Relaxed structures from a DFT study of these cases:
- a Si vacancy with added 2 H near the interface of SiO2 on 4H-SiC(11-20)
- a Si vacancy near the interface of SiO2 on 4H-SiC(11-20)

They can include metastable forms and reference structures, such as a clean host or a free molecule. Learned potentials proposed many of the starting structures, and made any amorphous part.

A periodic cell (C80H6O57Si105, charge +1, net moment 1 μB), relaxed in r2SCAN:
248
Lattice="10.6618 0 0 0 10.0772 0 0.455 0.5969 26.1351" pbc="T T T"
C 8.101 2.118 0.516
Si 2.802 0.161 0.612
C 2.822 2.082 0.58
C 6.415 9.524 0.607
Si 8.117 0.216 0.704
Si 4.568 5.193 0.71
C 4.548 7.082 0.656
C 10.047 7.226 0.736
Si 6.34 7.628 0.653
C 1.083 9.518 0.749
Si 1.018 2.638 0.761
Si 6.328 2.729 0.759
C 0.93 4.535 0.771
C 6.333 4.6 0.807
Si 9.918 5.357 0.773
Si 1.171 7.673 0.881
Si 9.018 2.733 2.126
Si 0.122 0.176 2.216
Si 5.445 0.155 2.153
Si 3.695 2.673 2.176
C 3.681 4.557 2.234
C 7.267 7.112 2.216
Si 3.716 7.717 2.243
Si 9.043 7.776 2.225
C 3.671 9.621 2.19
C 9.011 9.663 2.223
C 5.459 2.043 2.252
C 0.117 2.06 2.257
C 9.024 4.624 2.261
Si 1.908 5.167 2.278
Si 7.246 5.228 2.296
C 1.98 7.037 2.368
Si 2.799 0.171 3.74
Si 8.124 0.199 3.75
C 2.792 2.063 3.735
C 8.131 2.092 3.715
C 6.354 9.62 3.72
Si 1.01 2.685 3.786
Si 6.349 2.687 3.774
C 1.014 4.566 3.813
C 6.346 4.576 3.807
Si 4.574 5.204 3.772
Si 9.908 5.218 3.794
C 4.608 7.103 3.772
C 9.912 7.119 3.779
Si 1.033 7.724 3.816
Si 6.376 7.736 3.756
C 1.025 9.613 3.76
Si 0.131 0.172 5.301
Si 5.461 0.17 5.277
C 0.126 2.062 5.322
C 5.461 2.063 5.311
Si 3.682 2.687 5.284
Si 9.015 2.697 5.282
C 3.685 4.577 5.312
C 9.015 4.583 5.325
Si 1.912 5.208 5.329
Si 7.24 5.213 5.325
C 1.92 7.103 5.345
C 7.25 7.108 5.307
Si 3.697 7.728 5.302
Si 9.021 7.738 5.308
C 3.686 9.616 5.289
C 9.011 9.628 5.295
Si 2.796 0.171 6.829
Si 8.125 0.175 6.833
C 2.792 2.065 6.83
C 8.124 2.069 6.833
Si 6.347 2.691 6.846
Si 4.576 5.21 6.845
Si 9.912 5.216 6.847
C 4.583 7.104 6.841
Si 6.357 7.731 6.837
C 1.018 9.62 6.848
C 6.349 9.619 6.83
Si 1.015 2.69 6.855
C 1.02 4.578 6.868
C 6.35 4.579 6.862
C 9.913 7.109 6.85
Si 1.027 7.732 6.863
C 5.452 2.064 8.39
C 10.786 2.069 8.406
Si 3.675 2.689 8.367
Si 9.013 2.693 8.376
C 3.682 4.577 8.385
C 9.019 4.58 8.383
Si 1.911 5.213 8.396
Si 7.246 5.214 8.388
C 1.916 7.108 8.4
C 7.249 7.106 8.381
Si 3.692 7.729 8.371
Si 9.024 7.73 8.381
C 3.681 9.616 8.376
C 9.014 9.618 8.377
Si 5.456 10.246 8.37
Si 10.789 10.252 8.386
C 2.783 2.062 9.904
C 8.109 2.052 9.91
Si 1.009 2.696 9.947
Si 6.341 2.691 9.925
C 1.032 4.583 9.949
C 6.342 4.577 9.921
Si 4.577 5.209 9.913
Si 9.931 5.224 9.919
C 4.588 7.101 9.902
C 9.923 7.109 9.923
Si 1.033 7.737 9.933
Si 6.361 7.729 9.911
C 1.011 9.627 9.935
C 6.341 9.616 9.918
Si 2.789 10.246 9.914
Si 8.116 10.24 9.908
C 8.901 4.499 11.275
Si 3.666 2.687 11.425
Si 3.707 7.719 11.43
C 5.44 2.067 11.481
C 10.772 2.087 11.521
Si 8.994 2.665 11.458
C 3.71 4.567 11.456
Si 1.954 5.219 11.467
Si 7.22 5.221 11.467
C 1.935 7.11 11.463
C 7.272 7.108 11.451
Si 9.043 7.733 11.451
C 3.678 9.608 11.459
C 9.001 9.632 11.454
Si 5.442 10.251 11.455
Si 10.782 10.261 11.477
C 2.742 2.038 12.92
C 4.648 7.046 12.913
C 8.069 2.044 13.004
Si 6.325 2.698 13.017
C 6.363 4.574 13.036
H 10.873 5.045 13.043
Si 4.592 5.166 13.008
C 9.956 7.336 13.03
Si 1.104 7.746 13.023
Si 6.385 7.741 12.966
C 1.002 9.635 13.021
C 6.304 9.631 12.995
Si 2.775 10.24 12.992
Si 8.082 10.227 12.993
Si 1.018 2.737 13.068
C 1.214 4.614 13.062
H 9.287 4.986 13.55
Si 3.551 2.613 14.444
Si 3.871 7.686 14.421
Si 8.962 2.733 14.452
C 8.966 4.601 14.524
Si 7.249 5.307 14.536
C 7.249 7.165 14.525
C 3.718 9.544 14.502
C 8.973 9.587 14.494
Si 10.695 10.228 14.525
C 5.357 2.035 14.605
C 10.717 2.051 14.591
C 3.742 4.502 14.611
Si 2.026 5.337 14.619
C 2.092 7.225 14.551
Si 9.006 7.72 14.574
Si 5.475 10.212 14.595
H 8.481 9.984 15.391
H 2.879 2.089 15.649
O 0.959 5.064 15.808
O 4.754 7.272 15.762
O 3.06 9.507 15.809
O 5.509 2.689 15.867
O 6.409 5.012 15.904
Si 10.015 5.321 15.901
O 9.708 6.932 15.867
O 0.561 9.477 15.874
O 6.203 9.466 15.859
O 8.451 2.333 15.975
O 0.336 2.438 15.992
Si 4.969 4.291 16.022
Si 6.294 7.819 16.009
Si 1.785 8.422 15.984
Si 9.683 2.808 16.956
O 9.599 4.431 17.203
O 4.314 4.572 17.447
O 6.944 7.474 17.449
O 1.667 7.611 17.357
O 9.688 2.069 18.352
Si 7.166 8.117 18.942
Si 4.539 4.252 19.017
Si 1.735 7.782 18.967
O 8.612 8.86 18.978
O 5.856 9.053 19.146
O 3.318 8.009 19.221
O 4 2.78 19.3
O 6.112 4.308 19.35
O 0.635 8.91 19.359
O 3.689 10.405 19.632
O 1.396 6.458 19.842
Si 9.311 2.103 19.925
O 3.737 5.298 19.916
Si 4.408 9.007 19.865
Si 9.838 9.197 20.011
O 7.756 2.437 20.145
O 7.189 7.076 20.167
Si 3.287 1.72 20.261
O 1.699 1.985 20.252
O 9.687 0.65 20.47
Si 6.868 3.681 20.645
O 10.157 3.199 20.748
Si 2.455 5.692 20.814
Si 0.982 2.967 21.319
O 7.736 4.847 21.33
O 1.736 4.39 21.421
O 9.724 8.381 21.39
O 4.61 8.628 21.419
Si 7.173 6.33 21.606
O 5.789 3.231 21.736
O 3.704 1.763 21.817
O 3.013 6.607 22.032
O 5.654 6.331 22.178
Si 4.412 7.351 22.393
Si 4.995 2.196 22.668
O 8.112 6.982 22.748
O 1.006 2.28 22.795
Si 8.988 8.337 22.821
O 5.902 0.915 22.979
O 7.992 9.566 23.129
Si 7.193 0.655 23.915
O 8.078 2.02 23.922
O 4.418 7.885 23.914
O 4.542 2.899 24.038
O 10.041 3.772 24.046
O 10.136 8.27 23.967
Si 0.855 3.124 24.164
O 2.222 4.013 24.338
O 7.588 4.558 24.429
Si 8.642 3.301 24.735
Si 3.639 3.666 25.116
Si 3.962 8.351 25.376
Si 10.303 8.978 25.4
O 6.474 10.471 25.376
O 4.314 5.097 25.527
Si 7.765 5.795 25.493
O 7.446 7.42 25.46
O 0.969 9.955 25.525
O 3.871 9.991 25.477
O 9.15 10.114 25.522
O 0.754 2.448 25.638
H 6.012 2.879 25.735
O 9.374 5.653 25.674
O 2.473 7.743 25.702
H 1.911 5.528 26.035

A periodic cell (C80H6O57Si105, charge +4), relaxed in r2SCAN:
248
Lattice="10.6618 0 0 0 10.0772 0 0.455 0.5969 26.1351" pbc="T T T"
C 8.104 2.126 0.509
Si 2.802 0.173 0.606
C 2.819 2.092 0.584
C 4.552 7.09 0.644
Si 6.343 7.636 0.639
C 6.418 9.531 0.593
Si 8.119 0.225 0.69
Si 4.572 5.2 0.7
C 10.05 7.233 0.729
C 1.087 9.526 0.747
Si 1.018 2.648 0.763
Si 6.33 2.736 0.75
C 0.934 4.542 0.774
C 6.336 4.606 0.804
Si 9.923 5.364 0.77
Si 1.176 7.681 0.872
Si 5.447 0.163 2.137
Si 9.021 2.742 2.117
Si 0.124 0.184 2.207
C 5.463 2.05 2.249
Si 3.699 2.682 2.169
C 3.685 4.564 2.232
C 7.268 7.12 2.209
Si 3.719 7.725 2.229
Si 9.044 7.783 2.212
C 3.675 9.628 2.186
C 9.012 9.67 2.216
C 0.118 2.067 2.26
C 9.027 4.632 2.265
Si 1.913 5.175 2.274
Si 7.249 5.236 2.289
C 1.983 7.045 2.365
Si 2.801 0.178 3.726
Si 8.126 0.208 3.735
C 2.796 2.07 3.737
C 8.135 2.1 3.718
Si 6.377 7.744 3.739
C 6.357 9.627 3.714
Si 1.015 2.691 3.778
Si 6.354 2.694 3.762
C 1.017 4.572 3.819
C 6.35 4.583 3.809
Si 4.58 5.211 3.761
Si 9.911 5.225 3.792
C 4.611 7.109 3.768
C 9.914 7.126 3.777
Si 1.034 7.731 3.803
C 1.028 9.619 3.759
Si 0.133 0.177 5.285
Si 5.464 0.178 5.257
C 0.13 2.067 5.326
C 5.466 2.07 5.313
Si 3.689 2.692 5.271
Si 9.02 2.704 5.272
C 3.688 4.581 5.318
C 9.02 4.59 5.343
Si 1.917 5.213 5.321
Si 7.244 5.22 5.314
C 1.922 7.106 5.348
C 7.252 7.115 5.304
Si 3.698 7.734 5.284
Si 9.02 7.746 5.29
C 3.69 9.621 5.287
C 9.014 9.636 5.295
Si 2.8 0.173 6.81
Si 8.126 0.187 6.813
C 2.799 2.067 6.836
C 8.13 2.08 6.845
Si 1.024 2.69 6.839
Si 6.353 2.697 6.831
Si 4.583 5.215 6.831
C 4.583 7.107 6.843
Si 1.026 7.736 6.845
Si 6.355 7.74 6.813
C 1.023 9.62 6.85
C 6.352 9.626 6.827
C 1.023 4.579 6.885
C 6.356 4.584 6.871
Si 9.913 5.222 6.856
C 9.912 7.116 6.853
Si 9.015 7.747 8.349
Si 5.461 10.255 8.347
C 5.465 2.071 8.398
C 10.789 2.062 8.406
Si 3.687 2.684 8.353
Si 9.021 2.701 8.368
C 3.692 4.573 8.403
C 9.025 4.589 8.441
Si 1.923 5.215 8.384
Si 7.251 5.222 8.372
C 1.918 7.103 8.41
C 7.246 7.113 8.379
Si 3.692 7.731 8.351
C 3.687 9.616 8.377
C 9.012 9.632 8.382
Si 10.791 10.248 8.362
C 2.789 2.054 9.913
C 8.137 2.098 9.949
Si 1.017 2.673 9.913
Si 6.35 2.686 9.918
C 6.376 4.576 9.944
Si 4.585 5.21 9.906
Si 9.923 5.252 9.939
C 4.58 7.096 9.908
C 9.922 7.122 9.911
Si 1.028 7.724 9.913
Si 6.35 7.745 9.876
C 1.017 9.616 9.942
C 6.346 9.63 9.918
Si 2.793 10.237 9.892
Si 8.125 10.259 9.895
C 1.012 4.558 9.973
Si 3.688 2.656 11.415
C 7.256 7.12 11.435
Si 3.699 7.699 11.421
Si 9.022 7.73 11.391
Si 5.438 10.246 11.434
C 5.452 2.06 11.487
C 10.771 2.09 11.524
Si 9.007 2.722 11.473
C 3.707 4.539 11.488
Si 1.95 5.142 11.452
Si 7.207 5.249 11.454
C 1.91 7.035 11.496
C 3.667 9.588 11.462
C 9.01 9.611 11.463
Si 10.782 10.237 11.455
C 9.105 4.695 11.639
C 2.753 2.023 12.932
C 9.488 5.372 12.899
C 4.645 7.04 12.914
Si 6.367 7.763 12.929
C 8.08 2.052 12.983
Si 6.317 2.683 13.026
Si 1.083 2.779 12.967
C 6.375 4.574 13.014
Si 4.605 5.17 12.994
C 9.856 6.873 12.983
Si 1.055 7.639 13.009
C 0.979 9.543 13.011
C 6.302 9.64 12.991
Si 2.761 10.198 12.979
Si 8.071 10.235 12.95
C 9.114 4.724 14.22
Si 8.994 2.788 14.335
Si 3.585 2.588 14.446
Si 3.898 7.719 14.406
Si 8.937 7.73 14.395
C 8.995 9.558 14.436
C 10.732 2.058 14.515
Si 7.24 5.333 14.455
C 7.23 7.173 14.512
C 3.72 9.544 14.494
Si 10.71 10.188 14.472
C 5.363 2.04 14.585
C 3.804 4.489 14.637
C 2.098 7.22 14.587
Si 5.459 10.226 14.582
Si 2.282 5.449 14.88
H 8.48 9.866 15.356
O 0.98 4.912 15.647
H 2.867 2.122 15.669
Si 10.061 5.269 15.725
O 4.762 7.275 15.755
O 3.069 9.526 15.831
O 6.211 9.484 15.842
O 8.444 2.471 15.863
O 5.514 2.646 15.912
O 6.542 4.946 15.866
O 9.751 6.949 15.867
O 0.558 9.493 15.868
O 10.934 2.374 16.033
Si 6.293 7.845 16.022
Si 1.813 8.461 16.024
Si 5.091 4.234 16.072
H 1.194 2.291 16.344
H 9.776 7.41 16.732
Si 9.499 2.877 17.009
O 9.583 4.5 17.054
O 1.575 7.575 17.337
O 4.401 4.623 17.443
O 7.023 7.462 17.405
O 9.529 2.16 18.37
Si 7.198 8.086 18.945
O 8.676 8.789 18.913
Si 4.565 4.273 19.041
Si 1.757 7.783 18.977
O 3.332 8.078 19.089
O 5.887 9.018 19.086
O 3.891 2.85 19.267
O 6.142 4.232 19.342
O 0.65 8.908 19.327
O 3.787 10.458 19.552
O 1.443 6.451 19.823
Si 4.433 9.027 19.816
O 3.806 5.383 19.891
Si 9.27 2.106 20.016
Si 9.856 9.167 20.01
O 7.224 7.042 20.147
Si 3.29 1.719 20.245
O 1.686 1.913 20.24
O 7.727 2.397 20.271
O 9.693 0.632 20.401
O 10.187 3.196 20.736
Si 6.839 3.671 20.713
Si 2.504 5.683 20.815
Si 1.017 2.933 21.318
O 1.81 4.34 21.335
O 7.728 4.842 21.344
O 9.734 8.373 21.381
O 4.581 8.621 21.357
Si 7.182 6.333 21.623
O 3.703 1.737 21.793
O 5.705 3.276 21.752
O 3.017 6.609 22.031
O 5.657 6.362 22.156
Si 4.412 7.373 22.388
Si 4.97 2.183 22.685
O 8.128 6.992 22.74
O 1.023 2.282 22.794
Si 9 8.348 22.832
O 5.919 0.925 22.947
O 8.006 9.585 23.096
Si 7.203 0.665 23.904
O 8.079 2.035 23.904
O 4.418 7.929 23.89
O 10.043 3.773 24.022
O 10.154 8.283 23.957
O 4.508 2.861 24.052
Si 0.856 3.134 24.169
O 2.22 4.026 24.329
O 7.59 4.57 24.419
Si 8.645 3.312 24.728
Si 3.629 3.672 25.122
Si 3.964 8.37 25.369
Si 10.31 8.99 25.397
O 6.479 10.471 25.357
O 4.32 5.098 25.517
Si 7.771 5.8 25.492
O 7.455 7.425 25.45
O 0.973 9.967 25.523
O 3.877 10.007 25.472
O 9.151 10.121 25.506
O 0.751 2.461 25.641
H 6.01 2.882 25.73
O 9.38 5.646 25.674
O 2.479 7.752 25.693
H 1.917 5.536 26.038

A periodic cell (C80H6O57Si105, charge +3, net moment 1 μB), relaxed in r2SCAN:
248
Lattice="10.6618 0 0 0 10.0772 0 0.455 0.5969 26.1351" pbc="T T T"
C 8.103 2.122 0.511
Si 2.802 0.168 0.61
C 2.819 2.088 0.584
C 4.551 7.086 0.645
Si 6.343 7.632 0.644
C 6.417 9.527 0.598
Si 8.118 0.22 0.695
Si 4.571 5.197 0.704
C 10.049 7.229 0.732
C 1.086 9.522 0.749
Si 1.018 2.644 0.767
Si 6.329 2.732 0.755
C 0.933 4.538 0.776
C 6.335 4.603 0.806
Si 9.921 5.36 0.775
Si 1.175 7.677 0.876
Si 5.447 0.159 2.143
Si 9.021 2.738 2.123
Si 0.124 0.179 2.212
Si 3.698 2.677 2.174
C 3.684 4.56 2.233
C 7.268 7.116 2.211
Si 3.718 7.721 2.235
Si 9.044 7.779 2.218
C 3.674 9.624 2.188
C 9.012 9.666 2.218
C 5.462 2.046 2.25
C 0.118 2.063 2.261
C 9.026 4.628 2.266
Si 1.912 5.171 2.279
Si 7.248 5.232 2.294
C 1.982 7.04 2.366
Si 2.801 0.174 3.732
Si 8.127 0.203 3.741
C 2.795 2.066 3.737
C 8.135 2.096 3.718
Si 6.377 7.74 3.746
C 6.357 9.623 3.716
Si 1.014 2.686 3.783
Si 6.353 2.69 3.767
C 1.016 4.568 3.82
C 6.349 4.579 3.809
Si 4.578 5.206 3.767
Si 9.91 5.221 3.798
C 4.61 7.105 3.769
C 9.914 7.122 3.779
Si 1.034 7.726 3.809
C 1.028 9.615 3.76
Si 0.133 0.172 5.292
Si 5.465 0.173 5.264
C 0.13 2.063 5.326
C 5.466 2.066 5.313
Si 3.688 2.688 5.276
Si 9.02 2.7 5.279
C 3.688 4.577 5.317
C 9.02 4.587 5.343
Si 1.915 5.208 5.328
Si 7.244 5.215 5.321
C 1.921 7.102 5.349
C 7.252 7.111 5.305
Si 3.698 7.729 5.291
Si 9.021 7.741 5.298
C 3.69 9.617 5.288
C 9.014 9.631 5.296
Si 2.8 0.169 6.817
Si 8.128 0.181 6.821
C 2.799 2.063 6.834
C 8.131 2.075 6.843
Si 1.023 2.686 6.846
Si 6.354 2.693 6.837
Si 4.581 5.21 6.837
C 4.583 7.103 6.842
Si 6.357 7.734 6.821
C 1.023 9.616 6.85
C 6.353 9.621 6.827
C 1.021 4.575 6.885
C 6.356 4.581 6.869
Si 9.911 5.217 6.865
C 9.912 7.112 6.855
Si 1.026 7.73 6.854
C 5.466 2.067 8.396
C 10.791 2.059 8.406
Si 3.688 2.682 8.357
Si 9.021 2.699 8.373
C 3.688 4.571 8.398
C 9.025 4.586 8.437
Si 1.92 5.209 8.395
Si 7.248 5.216 8.382
C 1.917 7.1 8.41
C 7.247 7.109 8.379
Si 3.692 7.726 8.357
Si 9.018 7.739 8.364
C 3.688 9.612 8.376
C 9.014 9.627 8.383
Si 10.792 10.243 8.37
Si 5.463 10.251 8.354
C 2.794 2.05 9.91
C 8.139 2.098 9.945
Si 1.02 2.674 9.918
Si 6.353 2.692 9.919
C 6.359 4.578 9.937
Si 4.585 5.204 9.904
C 4.581 7.094 9.905
C 9.921 7.113 9.919
Si 1.026 7.714 9.922
Si 6.354 7.739 9.886
C 1.019 9.61 9.941
C 6.349 9.627 9.916
Si 2.795 10.233 9.896
Si 8.128 10.262 9.902
C 1.018 4.556 9.973
Si 9.916 5.232 9.962
Si 3.696 2.657 11.414
Si 7.237 5.23 11.445
C 7.259 7.117 11.433
Si 3.699 7.693 11.421
Si 9.023 7.729 11.412
Si 5.443 10.246 11.436
C 5.46 2.058 11.484
C 10.78 2.089 11.519
Si 9.018 2.749 11.466
C 3.711 4.538 11.482
Si 1.949 5.133 11.469
C 1.916 7.033 11.497
C 3.672 9.585 11.459
C 9.012 9.618 11.459
Si 10.785 10.242 11.457
C 9.057 4.687 11.599
C 2.763 2.018 12.925
C 9.503 5.386 12.908
C 4.651 7.039 12.909
Si 6.377 7.757 12.927
Si 8.079 10.248 12.95
C 8.092 2.062 12.981
Si 6.33 2.692 13.024
Si 1.098 2.792 12.961
C 6.379 4.575 13.013
Si 4.62 5.167 12.986
C 9.867 6.912 12.983
Si 1.04 7.638 13.006
C 0.987 9.547 13.008
C 6.308 9.64 12.989
Si 2.764 10.197 12.976
C 9.099 4.722 14.248
Si 9.008 2.806 14.335
Si 3.595 2.587 14.434
Si 3.901 7.711 14.4
Si 8.941 7.746 14.374
C 8.996 9.575 14.44
C 10.744 2.057 14.501
Si 7.271 5.324 14.454
C 7.24 7.173 14.508
C 3.727 9.538 14.489
Si 10.715 10.192 14.464
C 5.371 2.039 14.581
C 3.803 4.487 14.622
C 2.106 7.213 14.579
Si 5.466 10.225 14.578
Si 2.263 5.429 14.827
H 8.487 9.896 15.357
H 2.873 2.123 15.659
O 0.991 4.913 15.66
Si 10.063 5.254 15.722
O 4.766 7.275 15.753
O 3.07 9.521 15.828
O 6.214 9.481 15.841
O 8.465 2.456 15.868
O 5.518 2.658 15.906
O 6.521 4.974 15.862
O 9.761 6.937 15.853
O 0.558 9.478 15.857
O 0.292 2.369 16.03
Si 6.301 7.839 16.006
Si 1.818 8.451 16.002
Si 5.084 4.247 16.05
H 1.226 2.35 16.313
H 9.969 7.442 16.664
Si 9.525 2.874 17
O 9.609 4.493 17.073
O 1.554 7.585 17.333
O 4.389 4.617 17.432
O 7.007 7.47 17.411
O 9.553 2.15 18.366
Si 7.186 8.097 18.936
O 8.654 8.819 18.93
Si 4.557 4.279 19.023
Si 1.74 7.791 18.966
O 3.316 8.078 19.091
O 5.873 9.028 19.096
O 3.902 2.85 19.273
O 6.132 4.251 19.343
O 0.636 8.916 19.331
O 3.764 10.457 19.557
O 1.428 6.461 19.822
Si 4.418 9.029 19.813
O 3.789 5.381 19.881
Si 9.274 2.114 20
Si 9.843 9.181 20.013
O 7.216 7.055 20.145
Si 3.287 1.726 20.245
O 1.684 1.929 20.241
O 7.729 2.412 20.247
O 9.691 0.645 20.419
O 10.181 3.206 20.735
Si 6.838 3.68 20.7
Si 2.493 5.691 20.805
Si 1.009 2.945 21.316
O 1.798 4.353 21.34
O 7.723 4.85 21.339
O 9.731 8.382 21.385
O 4.567 8.627 21.358
Si 7.176 6.341 21.613
O 3.704 1.742 21.793
O 5.718 3.272 21.751
O 3.011 6.61 22.025
O 5.651 6.367 22.151
Si 4.404 7.376 22.384
Si 4.973 2.186 22.682
O 8.121 6.995 22.737
O 1.02 2.289 22.792
Si 8.995 8.35 22.832
O 5.915 0.925 22.953
O 8.001 9.585 23.101
Si 7.2 0.665 23.909
O 8.078 2.034 23.908
O 4.411 7.925 23.889
O 4.509 2.867 24.049
O 10.041 3.772 24.026
O 10.148 8.28 23.96
Si 0.855 3.134 24.17
O 2.22 4.024 24.33
O 7.591 4.568 24.421
Si 8.644 3.31 24.734
Si 3.629 3.67 25.125
Si 3.962 8.365 25.372
Si 10.307 8.987 25.401
O 6.477 10.47 25.361
O 4.32 5.096 25.519
Si 7.77 5.797 25.497
O 7.454 7.422 25.452
O 0.971 9.964 25.523
O 3.875 10.003 25.473
O 9.149 10.118 25.509
O 0.752 2.458 25.64
H 6.011 2.882 25.731
O 9.379 5.645 25.676
O 2.477 7.749 25.695
H 1.916 5.533 26.041

A periodic cell (C80H6O57Si105, charge +2), relaxed in r2SCAN:
248
Lattice="10.6618 0 0 0 10.0772 0 0.455 0.5969 26.1351" pbc="T T T"
C 8.105 2.122 0.516
Si 2.805 0.167 0.614
C 2.823 2.088 0.585
C 4.553 7.087 0.645
Si 6.346 7.631 0.649
C 6.42 9.527 0.604
Si 8.121 0.22 0.702
Si 4.573 5.197 0.711
C 10.052 7.228 0.733
Si 1.022 2.644 0.774
Si 6.331 2.732 0.761
C 0.936 4.538 0.785
C 6.338 4.603 0.812
Si 9.924 5.359 0.783
C 1.088 9.521 0.751
Si 1.178 7.676 0.879
Si 9.023 2.737 2.132
Si 0.128 0.178 2.217
Si 5.449 0.158 2.15
Si 3.701 2.677 2.18
C 3.688 4.56 2.237
C 7.271 7.115 2.213
Si 3.721 7.72 2.238
Si 9.048 7.778 2.224
C 3.677 9.624 2.189
C 9.015 9.665 2.221
C 5.465 2.045 2.253
C 0.121 2.062 2.266
C 9.03 4.628 2.272
Si 1.915 5.17 2.292
Si 7.252 5.231 2.302
C 1.985 7.04 2.367
Si 2.803 0.173 3.738
Si 8.13 0.202 3.748
C 2.798 2.065 3.739
C 8.137 2.095 3.722
C 6.36 9.622 3.718
Si 1.016 2.686 3.793
Si 6.355 2.688 3.774
C 1.021 4.568 3.832
C 6.353 4.578 3.813
Si 4.581 5.206 3.775
Si 9.914 5.219 3.809
C 4.614 7.105 3.769
C 9.918 7.12 3.78
Si 1.038 7.725 3.815
Si 6.381 7.738 3.752
C 1.03 9.614 3.762
Si 0.136 0.173 5.299
Si 5.467 0.171 5.271
C 0.133 2.064 5.332
C 5.468 2.064 5.314
Si 3.689 2.687 5.284
Si 9.022 2.699 5.288
C 3.692 4.577 5.321
C 9.025 4.585 5.349
Si 7.248 5.213 5.33
C 1.925 7.102 5.348
C 7.256 7.109 5.305
Si 3.702 7.728 5.296
Si 9.026 7.738 5.304
C 3.692 9.616 5.288
C 9.017 9.63 5.297
Si 1.918 5.208 5.351
Si 2.801 0.169 6.823
Si 8.13 0.178 6.827
C 2.799 2.063 6.834
C 8.132 2.073 6.845
Si 6.354 2.69 6.844
Si 4.582 5.208 6.848
C 4.588 7.102 6.84
Si 6.362 7.731 6.827
C 1.024 9.617 6.85
C 6.355 9.619 6.827
Si 1.023 2.69 6.861
C 1.029 4.578 6.912
C 6.361 4.579 6.871
Si 9.918 5.212 6.879
C 9.918 7.108 6.852
Si 1.032 7.727 6.86
C 5.461 2.062 8.392
C 10.794 2.07 8.414
Si 3.683 2.684 8.364
Si 9.022 2.695 8.383
C 3.692 4.571 8.398
C 9.036 4.58 8.444
Si 7.258 5.21 8.389
C 1.924 7.099 8.402
C 7.255 7.105 8.375
Si 3.696 7.723 8.361
Si 9.028 7.732 8.366
C 3.687 9.611 8.374
C 9.017 9.623 8.379
Si 5.461 10.247 8.358
Si 10.795 10.252 8.376
Si 1.921 5.207 8.454
C 2.787 2.053 9.906
C 8.123 2.076 9.939
Si 1.018 2.694 9.947
Si 6.343 2.684 9.922
C 6.366 4.57 9.928
Si 4.583 5.199 9.912
C 4.592 7.093 9.897
C 9.934 7.103 9.906
Si 1.042 7.725 9.915
Si 6.359 7.73 9.886
C 1.016 9.616 9.925
C 6.346 9.618 9.913
Si 2.791 10.239 9.9
Si 8.123 10.242 9.902
Si 9.945 5.218 9.975
C 1.047 4.577 10.067
Si 3.676 2.671 11.415
Si 7.234 5.214 11.443
C 1.939 7.104 11.45
C 7.264 7.098 11.427
Si 3.708 7.711 11.412
Si 9.037 7.688 11.405
Si 5.44 10.246 11.437
Si 10.77 10.223 11.444
C 10.744 2.047 11.497
C 5.447 2.055 11.479
Si 8.997 2.711 11.461
C 3.731 4.541 11.463
C 3.676 9.599 11.454
C 9.005 9.581 11.453
C 9.056 4.651 11.591
Si 1.989 5.216 11.68
C 2.722 2.025 12.912
C 9.54 5.278 12.883
C 4.652 7.033 12.9
Si 6.373 7.743 12.924
Si 8.072 10.209 12.946
C 8.078 2.025 12.986
Si 0.997 2.72 12.968
Si 6.319 2.679 13.021
C 6.394 4.56 12.993
Si 4.636 5.148 12.97
C 9.901 6.83 12.957
Si 1.084 7.65 12.991
C 0.972 9.551 12.988
C 6.301 9.625 12.983
Si 2.756 10.2 12.977
C 9.061 4.674 14.223
Si 2.19 5.41 14.287
Si 3.581 2.624 14.4
Si 8.979 2.765 14.355
Si 7.254 5.301 14.447
Si 3.884 7.701 14.397
Si 8.968 7.676 14.355
C 8.995 9.508 14.414
C 10.699 1.992 14.508
C 7.251 7.15 14.495
C 3.727 9.541 14.491
Si 10.696 10.153 14.455
C 5.352 2.035 14.569
C 3.812 4.494 14.559
C 2.1 7.25 14.554
Si 5.458 10.225 14.574
O 1.004 4.846 15.295
H 8.483 9.804 15.338
H 2.859 2.169 15.635
Si 10.14 5.21 15.605
O 4.773 7.277 15.742
O 9.802 6.885 15.805
O 0.552 9.452 15.845
O 3.068 9.536 15.831
O 6.227 9.475 15.826
O 8.483 2.463 15.916
O 5.486 2.671 15.887
O 6.499 4.967 15.851
O 0.333 2.315 16.006
Si 5.03 4.27 15.999
Si 6.306 7.831 15.985
Si 1.83 8.435 15.972
H 1.288 2.46 16.179
H 10.174 7.392 16.556
Si 9.611 2.88 16.983
O 9.787 4.489 17.015
O 1.519 7.59 17.322
O 4.378 4.624 17.413
O 7.004 7.474 17.403
O 9.624 2.193 18.372
Si 1.714 7.796 18.945
Si 7.174 8.108 18.917
O 8.628 8.853 18.94
Si 4.548 4.296 18.991
O 3.291 8.089 19.085
O 5.854 9.028 19.087
O 3.907 2.864 19.275
O 6.119 4.279 19.341
O 0.62 8.925 19.332
O 3.755 10.467 19.558
O 1.413 6.473 19.821
Si 4.399 9.033 19.799
O 3.778 5.391 19.865
Si 9.29 2.139 19.986
Si 9.829 9.202 20.007
O 7.211 7.071 20.137
Si 3.288 1.742 20.238
O 1.685 1.944 20.247
O 7.74 2.443 20.206
O 9.686 0.666 20.419
Si 6.839 3.696 20.678
O 10.178 3.219 20.766
Si 2.487 5.704 20.79
Si 1.012 2.958 21.323
O 1.798 4.368 21.346
O 7.721 4.864 21.329
O 4.553 8.635 21.349
O 9.722 8.405 21.384
Si 7.173 6.354 21.599
O 5.743 3.267 21.748
O 3.709 1.756 21.788
O 3.008 6.616 22.017
O 5.649 6.38 22.145
Si 4.398 7.385 22.374
Si 4.978 2.196 22.676
O 8.117 7.003 22.73
O 1.032 2.297 22.799
Si 8.99 8.357 22.829
O 5.908 0.928 22.963
O 7.994 9.588 23.111
Si 7.195 0.67 23.916
O 8.076 2.036 23.914
O 4.406 7.93 23.883
O 4.512 2.882 24.042
O 10.043 3.771 24.033
O 10.142 8.284 23.961
Si 0.86 3.139 24.176
O 2.221 4.033 24.34
O 7.595 4.57 24.426
Si 8.646 3.31 24.741
Si 3.634 3.673 25.127
Si 3.964 8.364 25.37
Si 10.308 8.986 25.404
O 6.476 10.473 25.369
O 4.324 5.099 25.524
Si 7.773 5.797 25.503
O 7.457 7.422 25.456
O 0.971 9.963 25.524
O 3.875 10.003 25.474
O 9.15 10.119 25.514
O 0.757 2.46 25.644
H 6.014 2.887 25.734
O 9.383 5.644 25.683
O 2.479 7.749 25.695
H 1.922 5.535 26.053
